Relaxed structures from a DFT study of Ge on Si's site next to N on Si's site in Si (Fd-3m)

They can include metastable forms and reference structures, such as a clean host or a free molecule. Learned potentials proposed many of the starting structures, and made any amorphous part.

A periodic cell (GeNSi254, charge +1), relaxed in HSE06:
256
Lattice="-10.8781 10.8781 10.8781 10.8781 -10.8781 10.8781 10.8781 10.8781 -10.8781" pbc="T T T"
Si 9.518 9.518 -9.519
Si 10.877 8.157 -8.158
Si 8.158 10.878 -8.158
Si 9.523 6.799 -6.793
Si 6.81 9.518 -6.787
Si 5.441 5.439 -5.438
Si 10.885 5.446 -5.428
Si 8.178 8.16 -5.419
Si 5.439 10.878 -5.439
Si 9.524 4.086 -4.073
Si 6.804 6.799 -4.074
Si 12.248 6.81 -4.065
Si 4.078 9.518 -4.079
Si 6.797 12.241 -4.083
Si 14.96 4.118 -4.042
Si 9.549 9.522 -4.048
Si 5.441 2.725 -2.716
Si 10.885 2.732 -2.712
Si 8.169 5.446 -2.712
Si 13.603 5.501 -2.658
Si 5.439 8.157 -2.72
Si 10.928 8.164 -2.669
Si 2.718 10.879 -2.72
Si 8.157 10.879 -2.72
Si 5.438 13.611 -2.733
Si 4.081 1.361 -1.359
Si 9.524 1.368 -1.358
Si 14.959 1.36 -1.36
Si 6.805 4.088 -1.357
Si 17.681 4.071 -1.373
Si 4.078 6.785 -1.374
Si 1.36 9.516 -1.36
Si 6.798 9.519 -1.359
Si 4.078 12.246 -1.367
Si 4.076 17.676 -1.357
Si 1.359 20.394 -1.359
Si 12.248 4.096 -1.349
Si 9.532 6.81 -1.349
Si -0.001 0.001 -0.001
Si 5.444 0.007 0.003
Si 10.877 0.001 0
Si 2.719 2.72 -0.001
Si 8.182 2.745 0.003
Si 13.599 2.72 0.002
Si 5.439 5.441 0
Si 16.315 5.426 -0.016
Si 10.939 5.501 0.006
Si 2.722 8.153 -0.007
Si 8.159 8.161 0.003
Si -0.001 10.876 0.002
Si 5.437 10.881 -0.003
Si 2.718 13.598 0
Si 2.712 19.031 0.003
Si 4.08 -1.361 1.36
Si 9.518 -1.359 1.361
Si 14.958 -1.359 1.361
Si 1.352 1.368 1.359
Si 6.812 1.374 1.359
Si 12.237 1.36 1.362
Si 17.677 1.358 1.357
Si 4.08 4.079 1.36
Si 9.555 4.118 1.363
Si 14.958 4.08 1.361
Si 1.362 6.798 1.357
Si 6.798 6.799 1.362
Si 12.321 6.89 1.383
Si -1.361 9.518 1.361
Si 4.079 9.517 1.361
Si 9.521 9.52 1.358
Si 1.36 12.239 1.362
Si 6.798 12.238 1.36
Si 4.078 14.957 1.361
Si 1.345 17.663 1.359
Si 10.877 -2.72 2.721
Si 16.322 -2.718 2.726
Si 2.716 0.003 2.718
Si 8.157 0 2.72
Si 13.59 -0.002 2.726
Si -0.014 2.733 2.719
Si 5.44 2.72 2.72
Si 10.872 2.716 2.722
Si 16.314 2.716 2.717
Si 2.72 5.439 2.72
Si 8.158 5.439 2.722
Si 13.581 5.426 2.718
Si 0.003 8.161 2.717
Si 5.437 8.153 2.726
Si 10.872 8.155 2.723
Si -2.707 10.895 2.718
Si 2.722 10.885 2.726
Si 8.159 10.875 2.717
Si 0.003 13.603 2.722
Si 5.439 13.598 2.721
Si -2.719 16.317 2.722
Si 2.719 16.319 2.72
Si 4.081 -4.079 4.079
Si 14.959 -4.079 4.079
Si 1.36 -1.359 4.079
Si 6.798 -1.362 4.079
Si 12.223 -1.359 4.093
Si -1.364 1.363 4.078
Si 4.078 1.36 4.079
Si 9.51 1.357 4.086
Si 14.954 1.358 4.08
Si 1.357 4.083 4.078
Si 6.798 4.074 4.085
Si 12.224 4.071 4.084
Si 17.669 4.083 4.072
Si -1.364 6.806 4.072
Si 4.08 6.787 4.091
Si 9.514 6.794 4.084
Si 14.894 6.818 4.06
Si 1.362 9.522 4.08
Si 6.798 9.516 4.079
Si -1.352 12.251 4.084
Si 4.078 12.252 4.093
Si -4.075 14.961 4.084
Si 1.362 14.966 4.086
Si 5.441 -5.439 5.439
Si 2.722 -2.717 5.44
Si 8.159 -2.722 5.439
Si 13.597 -2.72 5.438
Si -0.001 0.001 5.438
Si 5.436 -0.003 5.44
Si -2.723 2.725 5.436
Si 2.718 2.721 5.438
Si 13.592 2.718 5.439
Si -0.005 5.443 5.436
Si 10.87 5.434 5.444
Si -2.751 8.154 5.408
Si 2.72 8.159 5.439
Si 8.158 8.156 5.44
Si 0.001 10.883 5.439
Si 5.439 10.878 5.438
Si -2.715 13.605 5.444
Si 10.853 -0.002 5.463
Si 8.151 2.713 5.45
Si 5.438 5.419 5.459
Si 13.581 8.161 5.452
Si -5.441 10.895 5.452
Si 2.721 13.623 5.463
Si 6.803 -4.084 6.795
Si 12.24 -4.086 6.791
Si 4.077 -1.358 6.803
Si 9.48 -1.363 6.836
Si 6.788 1.35 6.813
Si 1.352 1.367 6.792
Si 12.229 1.358 6.805
Si 4.076 4.048 6.83
Si -1.365 4.084 6.794
Si 9.511 4.073 6.805
Si 14.95 4.1 6.778
Si -4.087 6.806 6.796
Si 1.357 6.801 6.795
Si 6.798 6.793 6.804
Si 12.224 6.794 6.807
Si -6.798 9.518 6.798
Si -1.381 9.525 6.779
Si 4.08 9.519 6.799
Si 9.555 9.515 6.761
Si 1.361 12.246 6.805
Si 6.805 12.235 6.791
Si -4.075 12.251 6.807
Si 13.599 -5.462 8.134
Si -0.014 8.159 8.145
Si 8.182 10.876 8.134
Si 8.163 -5.444 8.151
Si 5.442 -2.723 8.154
Si 10.881 -2.721 8.153
Si 2.711 0.009 8.15
Si 8.096 -0.006 8.22
Si -0.006 2.725 8.154
Si 5.433 2.669 8.209
Si 10.865 2.713 8.166
Si -2.723 5.443 8.154
Si 2.718 5.44 8.158
Si 8.151 5.428 8.166
Si 13.592 5.439 8.16
Si -5.442 8.161 8.162
Si 5.44 8.158 8.158
Si 10.872 8.157 8.162
Si -8.157 10.876 8.159
Si -2.72 10.883 8.16
Si 2.719 10.879 8.159
Si 5.441 13.594 8.153
Si 12.239 -6.804 9.51
Si 9.526 -4.084 9.506
Si 9.502 1.349 9.529
Si -1.367 1.367 9.511
Si -4.081 4.083 9.516
Si 1.352 4.087 9.511
Si 6.788 4.065 9.529
Si 12.229 4.074 9.52
Si -1.364 6.801 9.516
Si 4.078 6.8 9.519
Si 9.51 6.792 9.521
Si -4.079 9.522 9.521
Si 1.352 9.519 9.511
Si 6.812 9.519 9.504
Si 4.102 -3.988 9.602
Si 6.707 -1.383 9.602
Si 1.424 -1.329 9.584
Si 4.048 1.295 9.584
Si 8.158 -8.16 10.873
Si 10.879 -5.439 10.873
Si 8.171 -2.717 10.862
Si -0.009 0.009 10.87
Si -2.721 2.721 10.877
Si 2.711 2.728 10.87
Si 8.096 2.659 10.884
Si -5.439 5.439 10.879
Si -0.001 5.44 10.877
Si 5.436 5.439 10.881
Si 10.853 5.416 10.881
Si -2.72 8.159 10.879
Si 2.716 8.16 10.875
Si 8.157 8.158 10.878
Si 5.444 10.876 10.871
Si 2.911 -2.486 11.071
Si 5.205 -0.192 11.071
Si 9.497 -6.778 12.231
Si 6.779 -4.06 12.176
N 4.012 -1.293 12.172
Si 1.424 1.295 12.207
Si -1.329 4.048 12.235
Si 9.48 4.042 12.241
Si 4.077 4.076 12.236
Si -4.068 6.787 12.239
Si 1.36 6.8 12.238
Si 6.798 6.799 12.24
Si 6.707 1.277 12.261
Si 2.911 -0.192 13.365
Ge 5.327 -2.608 13.487
Si 8.127 -5.407 13.603
Si 0.05 2.669 13.592
Si 5.442 2.725 13.601
Si -2.7 5.419 13.597
Si 2.722 5.439 13.595
Si -5.434 8.153 13.596
Si 1.443 -1.383 14.866
Si 6.779 -1.297 14.938
Si -1.346 1.35 14.947
Si 4.102 1.277 14.866
Si 1.37 4.065 14.947
Si -4.074 4.074 14.957
Si -1.355 6.793 14.957
Si 5.443 -5.407 16.286
Si 0.061 -0.006 16.256
Si -2.709 2.713 16.31
Si 2.725 2.659 16.256
Si 0.007 5.428 16.31
Si 4.082 4.042 17.639
Si 1.37 1.349 17.661
Si -1.354 4.073 17.67
Si 0.007 2.713 19.024
Si -1.354 1.358 20.388

A periodic cell (GeNSi254, net moment 1 μB), relaxed in HSE06:
256
Lattice="-10.8781 10.8781 10.8781 10.8781 -10.8781 10.8781 10.8781 10.8781 -10.8781" pbc="T T T"
Si 8.16 10.876 -8.155
Si 9.522 6.796 -6.794
Si 14.953 6.8 -6.801
Si 6.816 9.515 -6.782
Si 5.445 5.437 -5.437
Si 10.883 5.446 -5.428
Si 8.19 8.161 -5.41
Si 5.442 10.879 -5.439
Si 4.082 4.097 -4.061
Si 9.522 4.082 -4.076
Si 14.959 4.088 -4.071
Si 6.81 6.799 -4.074
Si 12.247 6.807 -4.063
Si 4.083 9.519 -4.079
Si 6.801 12.243 -4.084
Si 9.567 9.518 -4.033
Si 5.436 13.626 -2.751
Si 5.445 2.721 -2.721
Si 10.883 2.731 -2.712
Si 8.177 5.449 -2.71
Si 2.721 5.452 -2.706
Si 13.606 5.455 -2.704
Si 5.444 8.159 -2.718
Si 2.721 10.881 -2.721
Si 8.163 10.882 -2.719
Si 10.959 8.173 -2.64
Si 4.085 1.36 -1.361
Si 9.522 1.365 -1.362
Si 14.953 1.357 -1.358
Si 1.366 4.078 -1.356
Si 6.81 4.084 -1.36
Si 12.247 4.095 -1.351
Si 17.691 4.057 -1.374
Si 4.083 6.808 -1.35
Si 1.362 9.522 -1.358
Si 6.804 9.52 -1.359
Si 4.082 12.254 -1.377
Si 4.077 17.677 -1.366
Si 1.359 20.391 -1.361
Si 9.544 6.812 -1.346
Si 5.448 0.007 0
Si 16.31 -0.002 0.007
Si 2.724 2.717 0.001
Si 8.19 2.748 0.003
Si 13.599 2.722 0.002
Si 19.041 2.711 0.003
Si 0.008 5.434 0.003
Si 5.444 5.44 0.001
Si 10.959 5.519 0.015
Si 2.721 8.165 0.007
Si 8.167 8.164 0.006
Si -0.003 10.876 0.002
Si 5.439 10.885 -0.009
Si 2.718 13.597 -0.004
Si 2.712 19.027 0
Si 0.002 21.751 0.001
Si 4.074 -1.355 1.356
Si 14.952 -1.363 1.365
Si 1.356 1.363 1.36
Si 6.816 1.376 1.357
Si 12.238 1.361 1.36
Si 17.675 1.357 1.364
Si 4.083 4.079 1.361
Si 9.567 4.126 1.359
Si 14.964 4.084 1.353
Si 1.362 6.8 1.363
Si 6.804 6.799 1.362
Si 12.37 6.912 1.37
Si 4.082 9.523 1.365
Si 9.529 9.523 1.364
Si 1.358 12.238 1.36
Si 6.8 12.238 1.354
Si 4.078 14.957 1.356
Si 1.343 17.659 1.357
Si -1.36 20.392 1.361
Si 5.432 -2.713 2.718
Si 16.326 -2.72 2.726
Si 2.716 0.003 2.72
Si 8.16 0.003 2.718
Si 13.594 0 2.723
Si -0.006 2.725 2.721
Si 5.442 2.719 2.721
Si 10.879 2.724 2.721
Si 16.315 2.722 2.717
Si 2.721 5.437 2.723
Si 8.163 5.439 2.723
Si 13.599 5.439 2.718
Si 5.439 8.149 2.727
Si -0.003 8.16 2.717
Si 10.892 8.163 2.722
Si -2.72 10.876 2.718
Si 2.719 10.881 2.723
Si 8.157 10.877 2.718
Si -0.005 13.596 2.721
Si 5.438 13.595 2.714
Si -2.72 16.312 2.723
Si 2.716 16.315 2.718
Si 0 19.033 2.721
Si 14.963 -4.081 4.08
Si 1.36 -1.36 4.08
Si 6.797 -1.356 4.076
Si 12.234 -1.36 4.083
Si -1.363 1.363 4.082
Si 4.079 1.36 4.08
Si 9.515 1.362 4.083
Si 14.957 1.36 4.079
Si 1.356 4.082 4.082
Si 6.801 4.075 4.084
Si 12.238 4.08 4.079
Si -1.376 6.807 4.069
Si 4.082 6.781 4.096
Si 9.526 6.797 4.075
Si 1.358 9.518 4.079
Si 6.8 9.512 4.08
Si 12.188 9.513 4.129
Si -1.361 12.237 4.079
Si 4.079 12.241 4.083
Si 9.506 12.241 4.083
Si 1.357 14.96 4.083
Si 6.794 14.956 4.073
Si 10.876 -5.431 5.441
Si 2.721 -2.717 5.442
Si 8.163 -2.717 5.43
Si 13.603 -2.719 5.437
Si 0.001 0.001 5.443
Si 5.437 -0.002 5.442
Si 10.872 0.001 5.445
Si -2.727 2.731 5.433
Si 2.718 2.718 5.443
Si 13.596 2.724 5.438
Si -0.012 5.446 5.433
Si 10.877 5.435 5.44
Si -2.8 8.174 5.358
Si 2.718 8.155 5.439
Si 8.16 8.152 5.441
Si -0.005 10.879 5.438
Si 5.438 10.873 5.437
Si -2.716 13.599 5.44
Si 2.718 13.603 5.445
Si 8.15 13.599 5.441
Si 5.436 16.313 5.431
Si 8.151 2.714 5.45
Si 5.436 5.408 5.468
Si 10.849 10.892 5.468
Si 6.813 -4.093 6.777
Si 12.244 -4.075 6.797
Si 4.086 -1.367 6.804
Si 9.509 -1.362 6.807
Si 6.79 1.35 6.815
Si 1.36 1.359 6.8
Si 12.234 1.362 6.802
Si 4.08 4.03 6.845
Si -1.363 4.082 6.795
Si 9.515 4.075 6.802
Si 14.958 4.126 6.75
Si -4.093 6.812 6.773
Si 1.354 6.796 6.794
Si 6.798 6.787 6.804
Si 12.242 6.797 6.791
Si -1.407 9.517 6.75
Si 4.078 9.514 6.799
Si 9.5 9.515 6.817
Si -4.078 12.233 6.791
Si 1.357 12.241 6.802
Si 6.794 12.232 6.798
Si 5.461 -2.743 8.136
Si -2.729 5.449 8.14
Si -5.445 8.164 8.15
Si -0.029 8.161 8.127
Si 10.876 -8.157 8.167
Si 8.166 -5.447 8.151
Si 10.886 -2.717 8.154
Si 2.721 -0.002 8.159
Si 8.142 -0.009 8.175
Si 5.423 2.638 8.238
Si -0.002 2.721 8.155
Si 10.866 2.713 8.166
Si 2.715 5.434 8.159
Si 8.149 5.42 8.168
Si 13.593 5.439 8.154
Si 5.438 8.153 8.16
Si 10.876 8.152 8.157
Si -8.158 10.877 8.159
Si -2.72 10.882 8.154
Si 2.716 10.876 8.157
Si 8.145 10.876 8.172
Si 5.436 13.589 8.154
Si 4.114 -4.071 9.527
Si 9.54 -4.094 9.504
Si 6.79 -1.395 9.527
Si 9.502 1.35 9.527
Si -1.352 1.355 9.517
Si -4.08 4.084 9.507
Si 1.364 4.071 9.517
Si 6.785 4.053 9.532
Si 12.232 4.075 9.516
Si -1.365 6.799 9.507
Si 4.077 6.793 9.519
Si 9.513 6.787 9.519
Si -4.08 9.52 9.512
Si 1.343 9.515 9.501
Si 6.789 9.514 9.528
Si 9.519 12.231 9.522
Si 1.493 -1.349 9.631
Si 4.068 1.227 9.631
Si 5.461 -5.462 10.855
Si 8.181 -2.743 10.855
Si 0.014 0.002 10.883
Si 8.078 2.638 10.893
Si -2.718 2.721 10.872
Si 2.717 2.705 10.883
Si -5.44 5.44 10.873
Si -0.002 5.437 10.872
Si 5.433 5.43 10.883
Si 10.849 5.407 10.881
Si -2.721 8.159 10.873
Si 2.712 8.158 10.869
Si 8.157 8.153 10.879
Si 0 10.879 10.874
Si 3.06 -2.575 11.022
Si 5.294 -0.341 11.023
N 4.415 -1.696 11.902
Si 9.509 -6.79 12.236
Si 6.79 -4.071 12.202
Si 9.513 -1.367 12.231
Si 6.686 1.227 12.249
Si 1.31 1.409 12.232
Si 9.471 4.03 12.237
Si -1.378 4.097 12.235
Si 4.075 4.068 12.242
Si -4.089 6.808 12.234
Si 1.359 6.797 12.232
Si 6.798 6.793 12.24
Si -1.36 9.519 12.234
Si 5.294 -2.575 13.257
Si 8.142 -5.423 13.589
Si -0.029 2.748 13.612
Si 5.434 2.705 13.6
Si 2.72 5.44 13.596
Si -2.733 5.452 13.596
Si 0.002 8.159 13.592
Ge 2.638 0.081 13.679
Si 4.068 -3.967 14.825
Si 6.686 -1.349 14.824
Si 6.79 -6.783 14.947
Si 4.084 1.409 15.007
Si 1.356 4.091 14.961
Si 6.8 4.071 14.953
Si -1.359 6.803 14.951
Si 5.423 -5.36 16.236
Si 2.717 -2.715 16.303
Si 5.434 0.002 16.303
Si 2.705 2.748 16.346
Si 4.075 -1.356 17.666
Si 1.356 1.363 17.688
Si -1.355 4.074 17.672

A periodic cell (GeNSi254, charge -1), relaxed in HSE06:
256
Lattice="-10.8781 10.8781 10.8781 10.8781 -10.8781 10.8781 10.8781 10.8781 -10.8781" pbc="T T T"
Si 8.161 10.875 -8.155
Si 14.952 6.8 -6.802
Si 6.817 9.514 -6.781
Si 10.882 5.447 -5.427
Si 8.191 8.161 -5.408
Si 5.445 10.88 -5.438
Si 4.076 4.096 -4.062
Si 9.519 4.081 -4.078
Si 14.96 4.079 -4.079
Si 6.809 6.796 -4.075
Si 12.246 6.808 -4.061
Si 4.084 9.519 -4.079
Si 6.805 12.242 -4.08
Si 9.57 9.516 -4.028
Si 5.437 13.629 -2.752
Si 10.882 2.732 -2.711
Si 13.608 5.443 -2.715
Si 2.725 5.453 -2.705
Si 8.179 5.45 -2.708
Si 5.447 8.16 -2.717
Si 2.722 10.882 -2.722
Si 8.171 10.884 -2.712
Si 10.967 8.179 -2.63
Si 14.952 1.357 -1.358
Si 1.367 4.078 -1.356
Si 6.809 4.084 -1.362
Si 12.246 4.098 -1.351
Si 17.692 4.053 -1.375
Si 1.363 9.523 -1.358
Si 6.808 9.52 -1.358
Si 4.084 12.255 -1.378
Si 4.084 6.81 -1.348
Si 9.547 6.814 -1.344
Si 5.448 0.007 -0.003
Si 16.309 -0.002 0.008
Si 2.727 2.715 -0.001
Si 13.599 2.724 0.002
Si 19.043 2.707 0.002
Si 8.191 2.751 0.002
Si 0.012 5.432 0.002
Si 5.447 5.441 0.001
Si 10.967 5.528 0.021
Si 2.722 8.167 0.008
Si 8.174 8.169 0.01
Si 5.441 10.886 -0.009
Si 2.717 13.599 -0.006
Si 2.712 19.027 -0.003
Si 0.004 21.748 -0.001
Si 4.074 -1.355 1.355
Si 14.952 -1.365 1.365
Si 1.359 1.36 1.359
Si 6.817 1.377 1.355
Si 12.237 1.362 1.359
Si 17.675 1.357 1.365
Si 4.084 4.079 1.36
Si 9.57 4.13 1.357
Si 14.965 4.087 1.352
Si 1.363 6.8 1.365
Si 6.808 6.801 1.361
Si 12.379 6.929 1.373
Si 4.084 9.523 1.365
Si 9.544 9.524 1.366
Si 1.358 12.238 1.359
Si 6.805 12.236 1.355
Si 4.079 14.957 1.355
Si 1.342 17.659 1.355
Si -1.36 20.391 1.36
Si 5.431 -2.712 2.717
Si 16.326 -2.722 2.727
Si 2.718 0.002 2.72
Si 8.161 0.003 2.717
Si 13.596 0 2.721
Si 0 2.719 2.721
Si 5.445 2.72 2.722
Si 10.88 2.727 2.721
Si 16.315 2.724 2.718
Si 2.722 5.436 2.723
Si 8.171 5.446 2.725
Si 13.601 5.447 2.716
Si 5.441 8.149 2.727
Si -0.005 8.16 2.718
Si 10.917 8.191 2.742
Si 2.719 10.88 2.721
Si 8.167 10.877 2.719
Si -0.008 13.595 2.721
Si 5.44 13.594 2.712
Si -2.727 16.305 2.725
Si 2.716 16.314 2.717
Si -0.001 19.031 2.722
Si 1.359 -1.361 4.081
Si 6.797 -1.355 4.076
Si 12.237 -1.361 4.08
Si -1.362 1.362 4.084
Si 4.08 1.36 4.081
Si 9.516 1.364 4.082
Si 14.958 1.362 4.08
Si 1.357 4.082 4.084
Si 6.805 4.079 4.083
Si 12.24 4.086 4.077
Si -1.379 6.808 4.07
Si 4.084 6.781 4.097
Si 9.538 6.81 4.07
Si 1.358 9.517 4.08
Si 6.805 9.513 4.078
Si -1.367 12.235 4.077
Si 4.08 12.238 4.08
Si 1.355 14.96 4.082
Si 6.795 14.956 4.071
Si -1.359 17.671 4.083
Si 10.877 -5.43 5.44
Si 2.721 -2.718 5.444
Si 8.165 -2.717 5.427
Si 13.605 -2.721 5.435
Si 0.002 0.001 5.447
Si 5.437 -0.002 5.444
Si 10.878 0.002 5.439
Si -2.728 2.732 5.435
Si 2.718 2.717 5.447
Si 13.596 2.727 5.437
Si -0.013 5.447 5.435
Si 10.878 5.441 5.439
Si -2.809 8.179 5.35
Si 2.717 8.153 5.44
Si 8.165 8.152 5.441
Si -0.008 10.879 5.437
Si 5.44 10.87 5.435
Si -2.722 13.598 5.439
Si 2.718 13.597 5.439
Si 8.15 13.598 5.44
Si -5.433 16.311 5.441
Si 5.437 16.311 5.427
Si 8.15 2.715 5.451
Si 5.437 5.406 5.47
Si 10.853 10.887 5.464
Si 14.96 4.13 6.747
Si -1.411 9.516 6.747
Si 6.814 -4.095 6.773
Si 12.246 -4.076 6.797
Si 4.087 -1.368 6.807
Si 9.518 -1.362 6.799
Si 1.362 1.357 6.806
Si 6.79 1.351 6.817
Si 12.235 1.364 6.801
Si 4.082 4.028 6.85
Si -1.361 4.081 6.798
Si 9.517 4.078 6.8
Si -4.095 6.814 6.77
Si 1.356 6.792 6.798
Si 6.801 6.788 6.803
Si 12.247 6.81 6.779
Si 4.079 9.513 6.799
Si 9.501 9.521 6.816
Si -4.091 12.228 6.779
Si 1.355 12.24 6.801
Si 6.795 12.23 6.797
Si 5.466 -2.747 8.133
Si 13.592 5.446 8.146
Si -2.731 5.45 8.138
Si -5.449 8.169 8.143
Si -0.032 8.161 8.126
Si -2.727 10.884 8.146
Si 10.877 -8.158 8.167
Si 8.167 -5.448 8.15
Si 10.89 -2.717 8.152
Si 2.723 -0.004 8.166
Si 8.154 -0.012 8.163
Si 5.418 2.631 8.248
Si 0 2.72 8.161
Si 10.865 2.715 8.167
Si 2.714 5.427 8.166
Si 8.147 5.418 8.17
Si 5.438 8.151 8.161
Si 10.876 8.152 8.152
Si 2.716 10.875 8.156
Si 8.144 10.873 8.173
Si -5.433 13.6 8.152
Si 5.437 13.585 8.152
Si 4.116 -4.088 9.51
Si 9.544 -4.095 9.503
Si 6.806 -1.397 9.511
Si -1.34 1.35 9.53
Si 9.499 1.351 9.527
Si -4.077 4.084 9.508
Si 1.369 4.059 9.529
Si 6.783 4.051 9.534
Si 12.234 4.079 9.512
Si -6.8 6.801 9.509
Si -1.364 6.796 9.508
Si 4.078 6.789 9.52
Si 9.514 6.788 9.516
Si -4.081 9.52 9.509
Si 1.342 9.514 9.5
Si 6.788 9.514 9.529
Si 12.239 9.513 9.512
Si -6.794 12.236 9.512
Si -1.36 12.241 9.512
Si 9.52 12.23 9.522
Si 1.501 -1.347 9.648
Si 4.066 1.219 9.649
Si 5.466 -5.465 10.851
Si 8.184 -2.747 10.851
Si 0.039 0.022 10.911
Si 10.873 -0.002 10.88
Si 8.069 2.63 10.899
Si -2.713 2.722 10.872
Si 2.697 2.68 10.911
Si -5.44 5.441 10.87
Si -0.002 5.433 10.872
Si 5.429 5.423 10.888
Si 10.846 5.406 10.88
Si -2.722 8.16 10.87
Si 2.712 8.156 10.869
Si 8.156 8.151 10.879
Si -0.001 10.88 10.872
Si 3.084 -2.594 11.004
Si 5.312 -0.365 11.005
N 4.548 -1.829 11.769
Si 9.518 -6.799 12.236
Si 6.807 -4.087 12.201
Si 9.51 -1.368 12.23
Si 9.467 4.028 12.235
Si -1.377 4.096 12.241
Si 4.073 4.053 12.244
Si -4.091 6.81 12.233
Si 1.361 6.792 12.233
Si 6.797 6.789 12.239
Si -1.36 9.519 12.233
Si 6.668 1.219 12.251
Si 1.346 1.373 12.316
Si 5.313 -2.593 13.233
Ge 2.81 -0.09 13.508
Si 8.154 -5.435 13.586
Si 8.151 -0.004 13.594
Si -0.026 2.745 13.607
Si 5.406 2.68 13.62
Si 2.72 5.43 13.597
Si -2.734 5.453 13.592
Si 0.004 8.157 13.59
Si 4.066 -3.949 14.817
Si 6.668 -1.347 14.816
Si 6.79 -6.78 14.949
Si 6.788 4.06 14.948
Si -1.358 6.802 14.949
Si 1.346 -1.282 14.971
Si -1.368 1.368 14.966
Si 4.001 1.374 14.972
Si 1.351 4.087 14.966
Si 4.084 6.792 14.956
Si 5.418 -5.35 16.228
Si 2.697 -2.687 16.278
Si 5.406 0.023 16.278
Si 2.71 2.745 16.343
Si 4.073 -1.354 17.651
Si 1.351 1.368 17.685
Si -1.355 4.075 17.672
Si 2.72 -0.001 19.028
